Relaxed surfaces of ScSe2Cu (P3m1)

Miller indices refer to the conventional cell with roughly a = 3.9 Å, c = 6.3 Å. A slab's termination, or an adsorbate's site, needn't be the most stable one. Unless it was free, the lattice is the bulk crystal's, which may come from another functional.

A (01-12) slab (7 Cu, 7 Sc and 14 Se atoms), relaxed in r2SCAN+rVV10 with the first 12 atoms held:
28
Lattice="3.8566 0 0 0 9.1536 0 0 0 29.2715" pbc="T T F"
Se 1.928 6.724 12.017
Cu 0 8.152 12.121
Sc 0 4.821 12.42
Se 1.928 3.045 12.687
Se 0 0.007 14.301
Cu 1.928 1.436 14.404
Sc 1.928 7.258 14.703
Se 0 5.482 14.971
Se 1.928 2.445 16.584
Cu 0 3.873 16.688
Sc 0 0.542 16.987
Se 1.928 7.919 17.254
Se 1.928 1.73 7.227
Se 1.928 7.25 7.824
Cu 0 2.843 7.906
Sc 0 8.956 8
Se 0 4.376 9.657
Cu 1.928 5.879 9.734
Sc 1.928 2.443 10.09
Se 0 0.632 10.452
Se 0 4.977 18.811
Cu 1.928 6.582 19.238
Sc 1.928 2.969 19.342
Se 0 1.171 19.58
Cu 0 8.168 20.483
Sc 0 5.325 21.375
Se 1.928 7.299 21.551
Se 1.928 3.606 21.882

A (11-20) slab (7 Cu, 7 Sc and 14 Se atoms), relaxed in r2SCAN+rVV10:
28
Lattice="6.2585 0 0 0 6.6799 0 0 0 26.4699" pbc="T T F"
Se 4.796 2.056 7.209
Se 1.331 4.522 7.158
Sc 6.151 6.632 7.735
Cu 2.712 2.801 7.974
Sc 6.15 3.272 9.132
Cu 2.318 5.403 9.122
Se 1.603 1.099 9.309
Se 4.677 5.49 9.443
Se 1.523 4.444 11.24
Cu 2.421 2.216 11.291
Se 4.786 2.223 11.26
Sc 6.183 6.668 11.355
Se 1.581 1.093 13.235
Sc 6.206 3.325 13.235
Cu 2.35 5.482 13.235
Se 4.73 5.541 13.235
Sc 6.183 6.668 15.115
Cu 2.421 2.216 15.179
Se 4.786 2.223 15.21
Se 1.523 4.444 15.23
Se 4.677 5.49 17.027
Se 1.603 1.099 17.161
Sc 6.15 3.272 17.338
Cu 2.318 5.403 17.348
Cu 2.712 2.801 18.495
Sc 6.151 6.632 18.735
Se 4.796 2.056 19.261
Se 1.331 4.522 19.312

A (01-12) slab (10 Cu, 10 Sc and 20 Se atoms), relaxed in r2SCAN+rVV10 with the first 12 atoms held:
40
Lattice="3.8566 0 0 0 9.1536 0 0 0 36.1222" pbc="T T F"
Sc 1.928 7.258 14.703
Se 0 5.482 14.971
Se 1.928 2.445 16.584
Cu 0 3.873 16.688
Sc 0 0.542 16.987
Se 1.928 7.919 17.254
Se 0 4.882 18.868
Cu 1.928 6.31 18.972
Sc 1.928 2.979 19.271
Se 0 1.203 19.538
Se 1.928 7.319 21.151
Cu 0 8.748 21.255
Se 1.928 1.668 7.208
Se 1.928 7.197 7.773
Cu 0 2.779 7.884
Sc 0 8.899 7.981
Se 0 4.321 9.624
Cu 1.928 5.815 9.675
Sc 1.928 2.381 10.071
Se 0 0.57 10.441
Se 1.928 6.715 11.927
Cu 0 8.098 12.163
Sc 0 4.82 12.368
Se 1.928 3.022 12.649
Se 0 0.033 14.273
Cu 1.928 1.442 14.407
Sc 0 5.403 21.594
Se 1.928 3.608 21.854
Se 0 0.631 23.451
Cu 1.928 2.024 23.612
Sc 1.928 7.875 23.879
Se 0 6.055 24.174
Se 1.928 3.139 25.72
Sc 0 1.132 26.234
Cu 0 4.739 26.161
Se 1.928 8.481 26.467
Cu 1.928 6.328 27.39
Sc 1.928 3.482 28.285
Se 0 5.461 28.467
Se 0 1.759 28.777
